Relaxed structures: Pnnm FeP2(010) on I-42d CuAlSe2(103)

4 cells of FeP2(010) on 1 of CuAlSe2(103), with [001] along [010]; the film is strained by +2.8% and +1.8% in the plane and −0.7% along its normal. The learned potential PET-MAD placed the film on the substrate, for up to three pairs of terminations. DFT then relaxed up to 6 Å on each side of the interface, with the rest of the substrate held and the rest of the film rigid, and the same atoms of each slab alone.

The interface (16 Al, 16 Cu, 32 Fe, 64 P and 32 Se atoms), relaxed in r2SCAN+rVV10:
160
Lattice="5.5753 0 0 -2.7877 10.0129 0 0 0 60.48" pbc="T T F"
Se -1.741 9.312 7.135
Se -1.481 5.567 7.716
Cu 2.582 0.673 7.979
Cu -0.474 7.664 8.288
Se 4.288 1.742 8.998
Al -0.52 3.994 9.023
Al -2.702 9.728 9.223
Se 1.439 7.807 9.702
Cu 3.124 5.856 9.859
Se 1.383 4.074 10.446
Cu 2.736 2.078 10.825
Se 1.383 0.131 11.234
Al 0.034 8.25 11.58
Se -1.393 6.338 11.982
Al 0 4.428 12.376
Se 4.181 2.516 12.765
Cu 0 0.585 13.142
Se 1.382 8.677 13.526
Cu 2.788 6.756 13.909
Se 1.394 4.825 14.286
Al 2.788 2.914 14.675
Se 1.405 0.992 15.059
Al 0 9.084 15.442
Se -1.394 7.173 15.831
Cu 0 5.242 16.208
Se 4.17 3.321 16.592
Cu 0 1.4 16.975
Se 1.394 9.482 17.352
Al 2.788 7.57 17.741
Se 1.405 5.649 18.125
Al 2.788 3.728 18.508
Se 1.394 1.816 18.897
Cu 0 9.898 19.274
Se -1.405 7.977 19.658
Cu 0 6.056 20.041
Se 4.181 4.125 20.418
Al 0 2.214 20.807
Se 4.193 0.293 21.191
Al 2.788 8.384 21.574
Se 1.394 6.473 21.963
Cu 2.788 4.542 22.34
Se 1.382 2.621 22.724
Cu 2.788 0.7 23.107
Se -1.394 8.782 23.484
Al 0 6.87 23.873
Se 4.193 4.949 24.257
Al 0 3.028 24.64
Se 4.181 1.116 25.029
Cu 2.788 9.199 25.406
Se 1.395 7.253 25.79
Cu 2.876 5.378 26.26
Se 1.375 3.488 26.584
Al 2.762 1.564 26.873
Se -1.331 9.61 27.246
Al 0.015 7.668 27.714
Se -1.432 5.834 28.288
Cu 0.097 4.008 28.627
Se 4.263 2.004 28.667
Cu 2.691 9.997 28.985
Se 1.317 8.187 29.597
Al 2.701 6.328 30.246
Al 2.75 2.1 30.453
Se 1.54 4.196 30.608
Se 1.164 0.362 30.975
P 0.559 6.953 32.462
P 3.368 6.976 32.505
P 3.481 2.028 32.642
P 0.619 1.876 32.786
Fe -0.691 3.549 33.332
Fe 1.909 3.548 33.27
Fe -0.827 8.603 33.276
Fe 1.944 8.553 33.336
P 3.379 5.216 33.917
P 3.375 0.216 33.956
P 0.603 5.278 33.957
P 0.563 0.137 34.092
P 1.98 2.756 35.326
P 4.787 2.751 35.343
P -0.795 7.747 35.304
P 1.964 7.747 35.335
Fe 3.373 1.124 36.026
Fe 0.589 6.118 36.037
Fe 3.378 6.128 36.009
Fe 0.584 1.099 36.062
P -0.801 4.499 36.769
P 1.979 4.493 36.764
P -0.796 9.491 36.768
P 1.971 9.496 36.78
P 0.587 1.972 38.109
P 3.375 1.972 38.109
P 0.587 6.978 38.109
P 3.375 6.978 38.109
Fe -0.807 3.608 38.832
Fe 1.981 3.608 38.832
Fe -0.807 8.614 38.832
Fe 1.981 8.614 38.832
P 0.589 0.24 39.556
P 3.377 0.24 39.556
P 0.589 5.247 39.556
P 3.376 5.247 39.556
P 1.982 2.742 40.897
P 4.77 2.742 40.897
P -0.806 7.749 40.897
P 1.982 7.749 40.897
Fe 0.589 1.107 41.623
Fe 3.377 1.107 41.623
Fe 0.589 6.114 41.623
Fe 3.377 6.114 41.623
P -0.807 4.474 42.345
P 1.981 4.474 42.345
P -0.807 9.481 42.345
P 1.981 9.481 42.345
P 0.587 1.972 43.693
P 3.375 1.972 43.693
P 0.587 6.978 43.693
P 3.375 6.978 43.693
Fe -0.807 3.608 44.415
Fe 1.981 3.608 44.415
Fe -0.807 8.614 44.415
Fe 1.981 8.614 44.415
P 0.589 0.24 45.139
P 3.377 0.24 45.139
P 0.589 5.247 45.139
P 3.376 5.247 45.139
P 1.982 2.742 46.481
P 4.77 2.742 46.481
P -0.806 7.749 46.481
P 1.982 7.749 46.481
Fe 0.589 1.107 47.207
Fe 3.377 1.107 47.207
Fe 0.589 6.114 47.207
Fe 3.377 6.114 47.207
P -0.807 4.474 47.928
P 1.981 4.474 47.928
P -0.807 9.481 47.928
P 1.981 9.481 47.928
P 0.588 1.986 49.26
P 3.376 1.986 49.26
P 0.588 6.993 49.26
P 3.375 6.993 49.26
Fe -0.807 3.607 49.98
Fe 1.98 3.607 49.98
Fe -0.807 8.614 49.98
Fe 1.981 8.614 49.98
P 0.587 0.234 50.672
P 3.375 0.234 50.672
P 0.587 5.24 50.672
P 3.375 5.24 50.672
P 1.98 2.68 52.055
P 4.768 2.68 52.055
P -0.808 7.687 52.055
P 1.98 7.687 52.055
Fe 0.589 1.021 52.655
Fe 3.376 1.021 52.655
Fe 0.589 6.027 52.655
Fe 3.376 6.027 52.655
P -0.812 4.475 53.407
P 1.975 4.475 53.407
P -0.812 9.481 53.407
P 1.975 9.481 53.407

The strained slab of Pnnm FeP2(010) alone (32 Fe and 64 P atoms), relaxed in r2SCAN+rVV10:
96
Lattice="5.5753 0 0 -2.7877 10.0129 0 0 0 34.56" pbc="T T F"
P 0.598 2.063 6.741
P 3.385 2.063 6.743
P 0.596 7.07 6.741
P 3.384 7.069 6.743
Fe -0.796 3.615 7.619
Fe 1.991 3.615 7.619
Fe -0.798 8.621 7.619
Fe 1.99 8.621 7.619
P 0.596 0.319 8.184
P 3.384 0.318 8.185
P 0.597 5.325 8.185
P 3.385 5.324 8.184
P 1.991 2.799 9.584
P 4.779 2.799 9.584
P -0.798 7.806 9.584
P 1.99 7.806 9.584
Fe 0.597 1.167 10.297
Fe 3.385 1.167 10.297
Fe 0.596 6.173 10.298
Fe 3.383 6.173 10.297
P -0.798 4.542 11.022
P 1.99 4.542 11.022
P -0.797 9.548 11.022
P 1.991 9.548 11.022
P 0.597 2.018 12.371
P 3.385 2.018 12.371
P 0.597 7.025 12.371
P 3.385 7.025 12.371
Fe -0.797 3.654 13.093
Fe 1.99 3.654 13.093
Fe -0.797 8.661 13.093
Fe 1.99 8.661 13.093
P 0.599 0.287 13.817
P 3.386 0.287 13.817
P 0.599 5.293 13.817
P 3.386 5.293 13.817
P 1.992 2.789 15.158
P 4.779 2.789 15.158
P -0.796 7.795 15.158
P 1.992 7.795 15.158
Fe 0.599 1.153 15.885
Fe 3.386 1.153 15.885
Fe 0.599 6.16 15.885
Fe 3.386 6.16 15.885
P -0.797 4.521 16.606
P 1.991 4.521 16.606
P -0.797 9.527 16.606
P 1.991 9.527 16.606
P 0.597 2.018 17.954
P 3.385 2.018 17.954
P 0.597 7.025 17.954
P 3.385 7.025 17.954
Fe -0.797 3.654 18.677
Fe 1.99 3.654 18.677
Fe -0.797 8.661 18.677
Fe 1.99 8.661 18.677
P 0.599 0.287 19.401
P 3.386 0.287 19.401
P 0.599 5.293 19.401
P 3.386 5.293 19.401
P 1.992 2.789 20.742
P 4.779 2.789 20.742
P -0.796 7.795 20.742
P 1.992 7.795 20.742
Fe 0.599 1.153 21.468
Fe 3.386 1.153 21.468
Fe 0.599 6.16 21.468
Fe 3.386 6.16 21.468
P -0.797 4.521 22.189
P 1.991 4.521 22.189
P -0.797 9.527 22.189
P 1.991 9.527 22.189
P 0.598 2.032 23.521
P 3.385 2.032 23.521
P 0.598 7.039 23.521
P 3.385 7.039 23.521
Fe -0.798 3.654 24.242
Fe 1.99 3.654 24.242
Fe -0.798 8.66 24.242
Fe 1.99 8.66 24.242
P 0.597 0.28 24.933
P 3.385 0.28 24.933
P 0.597 5.287 24.933
P 3.385 5.287 24.933
P 1.99 2.726 26.317
P 4.777 2.726 26.317
P -0.798 7.733 26.317
P 1.99 7.733 26.317
Fe 0.598 1.067 26.917
Fe 3.386 1.067 26.917
Fe 0.598 6.073 26.917
Fe 3.386 6.073 26.917
P -0.803 4.521 27.668
P 1.985 4.521 27.668
P -0.803 9.527 27.668
P 1.985 9.527 27.668

The interface (16 Al, 16 Cu, 32 Fe, 64 P and 32 Se atoms), relaxed in r2SCAN+rVV10:
160
Lattice="5.5753 0 0 -2.7877 10.0129 0 0 0 60.48" pbc="T T F"
Se 4.118 0.871 7.047
Se 1.421 7.025 7.927
Al 2.247 9.253 8.256
Se 1.452 3.224 8.952
Cu 3.148 1.113 9.14
Al 2.392 5.332 9.214
Se -1.408 9.386 9.695
Cu 0.199 7.5 9.944
Se -1.244 5.587 10.505
Al 0.033 3.53 10.815
Se 4.177 1.663 11.252
Al 2.832 9.792 11.622
Se 1.409 7.893 12.012
Cu 2.787 5.924 12.311
Se 1.382 4.021 12.776
Cu 2.788 2.099 13.159
Se 1.394 0.169 13.536
Al 0 8.27 13.926
Se -1.382 6.349 14.309
Al 0 4.428 14.692
Se 4.181 2.516 15.082
Cu 0 0.585 15.459
Se 1.382 8.677 15.842
Cu 2.788 6.756 16.225
Se 1.394 4.825 16.602
Al 2.788 2.914 16.991
Se 1.405 0.992 17.375
Al 0 9.084 17.758
Se -1.394 7.173 18.148
Cu 0 5.242 18.524
Se 4.17 3.321 18.908
Cu 0 1.4 19.291
Se 1.394 9.482 19.668
Al 2.788 7.57 20.058
Se 1.405 5.649 20.441
Al 2.788 3.728 20.824
Se 1.394 1.816 21.214
Cu 0 9.898 21.59
Se -1.405 7.977 21.974
Cu 0 6.056 22.357
Se 4.181 4.125 22.734
Al 0 2.214 23.123
Se 4.193 0.293 23.507
Al 2.788 8.384 23.89
Se 1.394 6.473 24.28
Cu 2.788 4.542 24.657
Se 1.382 2.621 25.04
Cu 2.788 0.7 25.423
Se -1.394 8.782 25.8
Al 0.071 6.906 26.28
Se -1.357 4.99 26.631
Al 0.052 3.076 26.961
Se 4.232 1.161 27.263
Cu 2.611 9.112 27.66
Se 1.467 7.154 28.308
Se 1.512 3.452 28.846
Cu 3.079 5.357 28.765
Al 2.833 1.489 29.19
Se -1.152 9.483 29.182
Al 0.093 7.796 30.327
Cu 2.454 9.022 30.364
Cu -0.129 3.436 30.558
Se -1.192 5.814 30.72
Se 4.359 1.276 30.953
P 2.679 3.745 32.528
P 0.006 8.74 32.599
P 2.707 8.745 32.561
P 0.063 3.735 32.709
Fe 4.139 0.382 33.333
Fe -1.416 5.312 33.325
Fe 1.369 0.293 33.361
Fe 1.393 5.35 33.437
P 2.742 2.031 33.995
P -0.026 6.996 34.005
P 2.785 7.007 33.982
P -0.007 1.975 34.056
P 1.387 4.524 35.404
P 4.16 4.513 35.356
P -1.405 9.519 35.369
P 1.372 9.537 35.368
Fe -0.012 2.877 36.096
Fe 2.775 2.884 36.089
Fe -0.012 7.893 36.077
Fe 2.78 7.901 36.068
P 1.389 1.253 36.814
P 4.166 1.251 36.822
P -1.404 6.254 36.806
P 1.386 6.27 36.824
P -0.009 3.743 38.16
P 2.779 3.743 38.16
P -0.009 8.75 38.16
P 2.779 8.75 38.16
Fe 1.385 0.373 38.882
Fe 4.173 0.373 38.882
Fe -1.403 5.379 38.882
Fe 1.385 5.379 38.882
P -0.007 2.012 39.606
P 2.781 2.012 39.606
P -0.007 7.018 39.606
P 2.781 7.018 39.606
P 1.386 4.514 40.948
P 4.174 4.514 40.948
P -1.401 9.52 40.948
P 1.386 9.52 40.948
Fe -0.007 2.878 41.674
Fe 2.781 2.878 41.674
Fe -0.007 7.885 41.674
Fe 2.781 7.885 41.674
P 1.385 1.239 42.395
P 4.173 1.239 42.395
P -1.402 6.245 42.395
P 1.385 6.245 42.395
P -0.009 3.743 43.743
P 2.779 3.743 43.743
P -0.009 8.75 43.743
P 2.779 8.75 43.743
Fe 1.385 0.373 44.465
Fe 4.173 0.373 44.465
Fe -1.403 5.379 44.465
Fe 1.385 5.379 44.465
P -0.007 2.012 45.19
P 2.781 2.012 45.19
P -0.007 7.018 45.19
P 2.781 7.018 45.19
P 1.386 4.514 46.531
P 4.174 4.514 46.531
P -1.401 9.52 46.531
P 1.386 9.52 46.531
Fe -0.007 2.878 47.257
Fe 2.781 2.878 47.257
Fe -0.007 7.885 47.257
Fe 2.781 7.885 47.257
P 1.385 1.239 47.978
P 4.173 1.239 47.978
P -1.402 6.245 47.978
P 1.385 6.245 47.978
P -0.008 3.757 49.31
P 2.78 3.757 49.31
P -0.008 8.764 49.31
P 2.78 8.764 49.31
Fe 1.385 0.372 50.031
Fe 4.172 0.372 50.031
Fe -1.403 5.378 50.031
Fe 1.385 5.378 50.031
P -0.009 2.005 50.722
P 2.779 2.005 50.722
P -0.009 7.012 50.722
P 2.779 7.012 50.722
P 1.384 4.452 52.106
P 4.172 4.452 52.106
P -1.404 9.458 52.106
P 1.384 9.458 52.106
Fe -0.007 2.792 52.706
Fe 2.78 2.792 52.706
Fe -0.007 7.798 52.706
Fe 2.781 7.798 52.706
P 1.379 1.24 53.457
P 4.167 1.24 53.457
P -1.408 6.246 53.457
P 1.379 6.246 53.457
